Relaxed structures from a DFT study of an O vacancy near the interface of SiO2 on the polar faces of 4H-SiC

They can include metastable forms and reference structures, such as a clean host or a free molecule. Learned potentials proposed many of the starting structures, and made any amorphous part.

A periodic cell (C91H8O62Si120, charge -1, net moment 1 μB), relaxed in HSE06:
281
Lattice="11.0972 0 0 -0.4268 11.089 0 -0.8096 0.6209 25.9901" pbc="T T T"
C 4.919 1.65 0.638
C 4.043 4.616 0.601
C 7.955 1.044 0.749
C 0.966 5.293 0.74
C 6.147 6.843 0.694
C 3.168 7.605 0.652
C 8.258 9.033 0.707
C 10.843 0.11 0.783
C 1.887 2.376 0.785
C 10.009 3.048 0.81
C 7.024 3.891 0.777
C 9.183 6.067 0.801
C 0.178 8.286 0.816
C 5.296 9.812 0.792
C 2.312 10.552 0.77
Si 2.759 5.829 1.197
Si 6.579 2.181 1.342
Si 3.63 2.915 1.262
Si 5.702 5.109 1.291
Si 7.839 7.312 1.336
Si 4.873 8.071 1.329
Si 1.898 8.807 1.349
Si 7.022 10.325 1.281
Si 4.029 11.051 1.35
Si 1.458 0.657 1.388
Si 0.605 3.573 1.398
Si 8.726 4.319 1.387
Si -0.229 6.578 1.438
Si 9.971 9.494 1.38
Si 9.625 1.362 1.511
C 6.586 2.149 3.238
C 3.609 2.882 3.197
C 5.728 5.11 3.211
C 2.737 5.84 3.156
C 7.871 7.314 3.23
C 4.875 8.064 3.221
C 1.9 8.799 3.242
C 7.027 10.309 3.201
C 4.03 11.034 3.241
C 1.463 0.66 3.272
C 9.596 1.383 3.346
C 0.615 3.603 3.279
C 8.729 4.355 3.266
C -0.227 6.567 3.296
C 9.992 9.516 3.265
Si 5.301 3.386 3.844
Si 2.338 4.119 3.834
Si 4.444 6.333 3.826
Si 6.586 8.564 3.831
Si 6.163 0.427 3.858
Si 3.18 1.172 3.866
Si 0.207 1.889 3.925
Si 8.29 2.631 3.887
Si 10.439 4.838 3.891
Si 7.429 5.591 3.853
Si 1.492 7.066 3.859
Si 9.574 7.797 3.884
Si 3.605 9.302 3.859
Si 0.614 10.019 3.88
Si 8.719 10.745 3.9
C 2.34 4.119 5.747
C 4.451 6.339 5.735
C 6.588 8.56 5.736
C 6.166 0.413 5.756
C 3.18 1.162 5.771
C 0.199 1.891 5.802
C 8.293 2.628 5.772
C 5.311 3.376 5.751
C 10.44 4.845 5.774
C 7.442 5.593 5.75
C 1.489 7.07 5.757
C 9.581 7.802 5.771
C 3.606 9.299 5.76
C 0.617 10.024 5.778
C 8.72 10.749 5.783
Si 1.479 0.661 6.404
Si 9.575 1.391 6.382
Si 6.582 2.134 6.375
Si 3.611 2.886 6.386
Si 0.638 3.624 6.381
Si 8.725 4.358 6.37
Si 5.728 5.107 6.357
Si 2.76 5.84 6.382
Si -0.219 6.574 6.369
Si 7.862 7.323 6.359
Si 4.882 8.062 6.366
Si 1.905 8.794 6.387
Si 10.008 9.526 6.396
Si 7.011 10.273 6.391
Si 4.034 11.02 6.389
C 5.726 5.109 8.244
C -0.213 6.579 8.247
C 7.861 7.33 8.237
C 1.479 0.666 8.296
C 9.576 1.387 8.257
C 6.581 2.123 8.261
C 3.614 2.881 8.288
C 0.644 3.625 8.261
C 8.731 4.354 8.251
C 2.759 5.839 8.283
C 4.886 8.062 8.265
C 1.908 8.795 8.281
C 10.011 9.532 8.283
C 7.013 10.277 8.287
C 4.036 11.017 8.289
Si 10.04 3.102 8.846
Si 6.991 3.855 8.832
Si 9.162 6.112 8.821
Si 7.874 0.915 8.913
Si 4.883 1.648 8.938
Si 1.91 2.398 8.923
Si 4.034 4.605 8.914
Si 1.053 5.344 8.908
Si 6.163 6.829 8.885
Si 3.189 7.564 8.913
Si 0.199 8.298 8.899
Si 8.296 9.043 8.9
Si 5.309 9.781 8.92
Si 2.333 10.52 8.915
Si -0.665 11.263 8.906
C 10.054 3.09 10.708
C 6.985 3.845 10.683
C 9.164 6.118 10.67
C 7.88 0.92 10.824
C 1.91 2.408 10.829
C 4.04 4.606 10.821
C 1.054 5.34 10.817
C 6.167 6.829 10.782
C 3.195 7.567 10.819
C 0.197 8.293 10.79
C 8.297 9.043 10.795
C 5.311 9.782 10.826
C 2.331 10.522 10.805
C -0.667 11.272 10.798
C 4.882 1.648 10.868
Si 8.734 4.351 11.087
Si 1.474 0.673 11.405
Si 6.608 2.162 11.449
Si 5.773 5.091 11.383
Si 2.767 5.842 11.447
Si -0.255 6.558 11.392
Si 7.884 7.296 11.383
Si 1.9 8.798 11.418
Si 10.016 9.54 11.392
Si 7.023 10.278 11.437
Si 9.589 1.423 11.452
Si 3.604 2.899 11.497
Si 0.605 3.619 11.452
Si 4.903 8.059 11.461
Si 4.026 10.996 11.482
C 8.743 4.335 12.811
C 1.48 0.675 13.261
C 5.822 5.08 13.262
C 2.789 5.859 13.349
C -0.281 6.528 13.293
C 7.904 7.265 13.277
C 1.883 8.794 13.293
C 10.02 9.554 13.261
C 7.025 10.277 13.324
C 9.586 1.448 13.429
C 6.624 2.177 13.38
C 0.567 3.623 13.403
C 4.922 8.055 13.402
C 4.026 10.979 13.409
C 3.586 2.92 13.458
Si 10.197 4.789 13.839
Si 7.642 5.432 13.786
Si 9.599 7.81 13.84
Si 8.36 2.879 13.87
Si 4.561 6.297 13.915
Si 1.425 7.068 13.889
Si 0.621 10.044 13.881
Si 8.733 10.769 13.928
Si 6.179 0.428 13.968
Si 3.164 1.145 13.961
Si 0.229 1.871 13.989
Si 5.353 3.415 13.958
Si 2.251 4.197 14.03
Si 6.668 8.523 13.954
Si 3.56 9.213 14.039
C 8.724 4.403 15.128
H 1.267 7.138 15.336
O 4.807 6.17 15.541
O 9.54 7.935 15.469
O 0.67 10.213 15.524
O 6.107 0.443 15.585
O 2.951 1.024 15.588
O 0.432 1.657 15.647
O 5.519 3.638 15.585
O 1.999 4.496 15.637
O 6.994 8.554 15.584
O 8.739 10.5 15.556
O 3.334 8.943 15.658
Si 8.488 8.991 16.124
Si 1.528 0.541 16.219
H 8.707 4.443 16.213
Si 5.192 4.924 16.515
H 10.403 1.784 17.088
Si 2.397 5.144 17.078
O 2.448 6.761 17.078
Si 3.072 8.258 17.125
Si 6.234 0.755 17.153
O 7.464 1.774 17.363
O 3.879 4.587 17.387
O 6.278 5.289 17.645
O 4.891 1.48 17.7
O 8.746 8.925 17.688
O 4.517 8.216 17.832
O 1.219 11.488 17.816
O 10.029 1.539 17.942
O 6.056 10.414 17.882
O 2.063 9.101 18.067
O 1.485 4.58 18.275
Si 8.632 2.153 18.417
O 8.74 3.776 18.535
O 8.948 6.479 18.744
Si 5.57 9.087 18.679
Si 8.385 7.987 18.951
Si 1.477 10.33 18.95
Si 4.537 2.233 19.096
O 6.773 8.079 19.056
O 2.973 2.595 19.196
Si 5.887 5.045 19.245
O 5.464 3.5 19.379
Si 8.717 5.065 19.523
Si 1.888 3.719 19.612
H 4.852 5.958 19.714
O 0.072 10.041 19.679
O 8.224 1.447 19.811
O 4.884 9.582 20.042
O 7.227 5.208 20.139
O 4.969 1.185 20.233
O 0.536 3.016 20.155
O 2.526 10.673 20.155
O 9.04 8.621 20.263
O 9.808 4.853 20.681
Si 4.068 10.81 20.686
O 2.484 4.658 20.786
Si -0.99 9.678 20.848
Si 8.719 1.179 21.324
Si -0.439 3.614 21.317
O 9.269 10.965 21.37
O 9.608 2.465 21.748
O 1.182 6.637 21.823
O -0.203 8.935 22.047
O 7.375 1.001 22.239
O 4.51 10.808 22.241
Si 1.881 5.184 22.254
O 0.527 4.189 22.487
Si 0.248 7.555 22.756
Si 6.047 0.561 23.099
O 9.999 6.734 23.193
O 5.237 1.751 23.824
O 8.83 4.452 24.132
O 1.123 7.869 24.08
O 3.784 3.792 24.224
O 9.763 2.035 24.346
O 4.999 5.995 24.258
O 3.979 8.286 24.275
O 6.656 8.276 24.295
O 6.133 10.722 24.312
O 2.646 1.51 24.355
O 2.321 10.043 24.358
O 8.676 10.4 24.355
O -0.016 11.236 24.36
Si 3.409 5.365 24.466
Si 9.606 5.862 24.484
Si 4.012 2.307 24.728
Si 5.299 7.491 24.802
Si 2.447 8.482 24.783
Si 7.271 9.707 24.84
Si 1.494 11.28 24.914
Si 9.623 11.629 24.911
Si 8.799 3.118 25.077
O -0.095 5.64 25.319
O 7.458 2.13 25.364
O 8.571 6.764 25.359
H 1.008 3.011 25.679
H 6.215 4.521 25.67
H -0.647 8.859 25.711
H 4.457 10.436 25.69

A periodic cell (C91H8O62Si120, charge -2), relaxed in HSE06:
281
Lattice="11.0972 0 0 -0.4268 11.089 0 -0.8096 0.6209 25.9901" pbc="T T T"
C 4.923 1.657 0.635
C 4.057 4.614 0.668
C 0.978 5.28 0.742
C 6.179 6.838 0.695
C 3.188 7.564 0.679
C 8.275 9.04 0.704
C 10.866 0.106 0.781
C 7.967 1.037 0.754
C 1.907 2.368 0.79
C 10.022 3.039 0.817
C 7.036 3.889 0.779
C 9.199 6.061 0.809
C 0.198 8.277 0.815
C 5.308 9.803 0.792
C 2.336 10.528 0.761
Si 2.78 5.816 1.222
Si 6.584 2.178 1.33
Si 3.647 2.921 1.272
Si 5.713 5.111 1.291
Si 7.855 7.313 1.33
Si 4.88 8.055 1.312
Si 1.934 8.782 1.33
Si 7.03 10.318 1.278
Si 4.041 11.046 1.331
Si 1.489 0.64 1.371
Si 0.621 3.563 1.395
Si 8.737 4.314 1.387
Si -0.21 6.571 1.434
Si 9.993 9.489 1.369
Si 9.641 1.351 1.509
C 6.597 2.144 3.236
C 3.619 2.872 3.215
C 5.746 5.106 3.223
C 2.74 5.828 3.186
C 7.886 7.312 3.232
C 4.89 8.055 3.223
C 1.911 8.789 3.244
C 7.037 10.302 3.203
C 4.042 11.028 3.237
C 1.479 0.651 3.268
C 9.609 1.375 3.348
C 0.627 3.594 3.283
C 8.74 4.348 3.27
C -0.215 6.56 3.299
C 10.006 9.51 3.263
Si 5.312 3.382 3.842
Si 2.349 4.11 3.841
Si 4.454 6.326 3.825
Si 6.595 8.557 3.826
Si 3.617 9.293 3.847
Si 6.172 0.422 3.851
Si 3.193 1.162 3.863
Si 0.222 1.879 3.918
Si 8.3 2.624 3.881
Si 10.452 4.832 3.887
Si 7.441 5.589 3.852
Si 1.503 7.061 3.862
Si 9.587 7.792 3.878
Si 0.63 10.01 3.871
Si 8.73 10.736 3.894
C 4.459 6.334 5.741
C 6.597 8.556 5.738
C 6.174 0.408 5.756
C 3.189 1.155 5.775
C 0.208 1.885 5.802
C 8.302 2.623 5.773
C 5.32 3.371 5.756
C 2.347 4.112 5.757
C 10.449 4.839 5.776
C 7.453 5.589 5.755
C 1.495 7.067 5.765
C 9.59 7.798 5.772
C 3.614 9.294 5.76
C 0.625 10.019 5.778
C 8.729 10.744 5.783
Si 1.488 0.655 6.4
Si 9.584 1.385 6.376
Si 6.59 2.129 6.371
Si 3.619 2.879 6.384
Si 0.645 3.617 6.378
Si 8.733 4.353 6.366
Si 5.737 5.103 6.354
Si 2.768 5.835 6.38
Si -0.212 6.57 6.366
Si 7.871 7.32 6.355
Si 4.89 8.057 6.362
Si 1.914 8.791 6.382
Si 10.016 9.522 6.39
Si 7.019 10.268 6.386
Si 4.042 11.013 6.384
C 5.732 5.106 8.246
C -0.209 6.576 8.249
C 7.867 7.328 8.239
C 1.484 0.663 8.297
C 9.581 1.384 8.257
C 6.586 2.119 8.262
C 3.62 2.877 8.291
C 0.648 3.621 8.263
C 8.736 4.35 8.253
C 2.764 5.836 8.286
C 4.892 8.06 8.267
C 1.913 8.793 8.282
C 10.016 9.529 8.283
C 7.019 10.274 8.287
C 4.041 11.014 8.29
Si 10.044 3.099 8.843
Si 6.996 3.851 8.83
Si 9.166 6.109 8.819
Si 7.879 0.912 8.909
Si 4.888 1.645 8.936
Si 1.915 2.395 8.919
Si 4.039 4.602 8.911
Si 1.057 5.341 8.904
Si 6.168 6.827 8.881
Si 3.194 7.562 8.909
Si 0.204 8.296 8.895
Si 8.301 9.041 8.896
Si 5.313 9.778 8.917
Si 2.338 10.518 8.912
Si -0.66 11.26 8.902
C 10.055 3.088 10.707
C 6.986 3.843 10.684
C 9.165 6.117 10.67
C 7.881 0.919 10.824
C 1.912 2.406 10.828
C 4.042 4.605 10.821
C 1.054 5.339 10.816
C 6.168 6.828 10.783
C 3.196 7.567 10.818
C 0.199 8.292 10.79
C 8.299 9.042 10.794
C 5.313 9.782 10.825
C 2.333 10.522 10.806
C -0.665 11.27 10.797
C 4.884 1.646 10.87
Si 8.735 4.35 11.085
Si 1.475 0.672 11.402
Si 9.59 1.421 11.448
Si 6.609 2.161 11.448
Si 0.606 3.617 11.447
Si 5.774 5.09 11.381
Si 2.768 5.842 11.441
Si -0.255 6.558 11.39
Si 7.885 7.296 11.38
Si 1.902 8.797 11.416
Si 10.017 9.539 11.389
Si 7.023 10.277 11.434
Si 3.605 2.897 11.495
Si 4.902 8.059 11.458
Si 4.027 10.995 11.481
C 8.741 4.335 12.809
C 1.478 0.675 13.259
C 5.82 5.081 13.261
C 2.788 5.86 13.342
C -0.284 6.529 13.292
C 7.902 7.266 13.275
C 1.881 8.796 13.293
C 10.018 9.554 13.259
C 7.022 10.278 13.322
C 9.585 1.449 13.426
C 6.623 2.178 13.383
C 0.565 3.623 13.397
C 4.918 8.057 13.4
C 4.023 10.979 13.41
C 3.585 2.92 13.458
Si 10.196 4.788 13.836
Si 7.641 5.433 13.784
Si 9.596 7.811 13.84
Si 8.359 2.879 13.869
Si 4.557 6.3 13.911
Si 1.424 7.068 13.885
Si 6.663 8.524 13.949
Si 0.618 10.045 13.88
Si 8.73 10.77 13.924
Si 6.176 0.428 13.97
Si 3.16 1.145 13.962
Si 0.227 1.871 13.986
Si 5.35 3.418 13.959
Si 2.248 4.199 14.021
Si 3.556 9.215 14.044
C 8.723 4.404 15.126
H 1.266 7.139 15.331
O 4.797 6.178 15.536
O 9.532 7.938 15.47
O 0.662 10.216 15.523
O 6.098 0.438 15.586
O 2.942 1.022 15.589
O 0.427 1.661 15.643
O 5.512 3.648 15.585
O 1.988 4.51 15.622
O 6.984 8.556 15.578
O 8.733 10.502 15.552
O 3.325 8.949 15.664
Si 8.476 8.994 16.12
Si 1.518 0.544 16.223
H 8.706 4.443 16.211
Si 5.175 4.933 16.514
H 10.387 1.815 17.092
Si 2.375 5.155 17.067
O 2.433 6.772 17.075
Si 3.047 8.274 17.136
Si 6.208 0.769 17.154
O 7.442 1.783 17.355
O 3.856 4.597 17.375
O 6.254 5.308 17.645
O 4.864 1.507 17.677
O 8.716 8.937 17.684
O 1.199 11.494 17.819
O 10.001 1.555 17.935
O 4.481 8.242 17.86
O 6.016 10.434 17.899
O 2.027 9.112 18.07
O 1.443 4.579 18.236
Si 8.605 2.171 18.414
O 8.705 3.796 18.512
O 8.907 6.496 18.732
Si 5.535 9.113 18.71
Si 8.35 8.003 18.95
Si 1.45 10.34 18.966
Si 4.501 2.252 19.078
O 6.739 8.097 19.058
O 2.937 2.609 19.168
Si 5.858 5.061 19.246
O 5.431 3.517 19.363
Si 8.688 5.079 19.511
Si 1.85 3.736 19.59
H 4.823 5.976 19.712
O 0.043 10.056 19.689
O 8.195 1.474 19.807
O 0.5 3.024 20.125
O 7.199 5.217 20.134
O 4.866 9.609 20.08
O 4.94 1.202 20.205
O 2.506 10.687 20.162
O 8.999 8.648 20.252
O 2.445 4.695 20.733
O 9.785 4.865 20.654
Si 4.043 10.845 20.714
Si 10.068 9.694 20.858
Si 8.689 1.21 21.326
Si -0.456 3.634 21.304
O 9.229 10.988 21.358
O 9.586 2.49 21.738
O 1.11 6.662 21.767
O -0.276 8.936 22.053
O 7.346 1.057 22.238
Si 1.872 5.232 22.233
O 4.48 10.899 22.265
O 0.512 4.205 22.455
Si 0.187 7.544 22.751
Si 6.025 0.644 23.131
O 9.938 6.693 23.163
O 5.247 1.885 23.82
O 8.818 4.436 24.139
O 0.993 7.838 24.095
O 5.006 6.026 24.244
O 2.734 1.391 24.334
O 9.795 2.041 24.347
O 3.592 3.882 24.297
O 6.725 8.299 24.292
O 4.116 8.441 24.304
O 8.69 10.431 24.347
O 6.139 10.774 24.311
O 2.264 9.838 24.394
O 0.023 11.238 24.357
Si 3.334 5.566 24.471
Si 9.601 5.846 24.482
Si 3.965 2.386 24.715
Si 2.503 8.168 24.741
Si 5.346 7.52 24.786
Si 7.281 9.745 24.831
Si 1.556 11.152 24.885
Si 9.668 11.632 24.904
Si 8.817 3.107 25.083
O -0.102 5.609 25.322
O 7.484 2.113 25.37
O 8.575 6.745 25.368
H 1.042 3.007 25.683
H 6.22 4.532 25.672
H -0.613 8.841 25.71
H 4.452 10.401 25.69
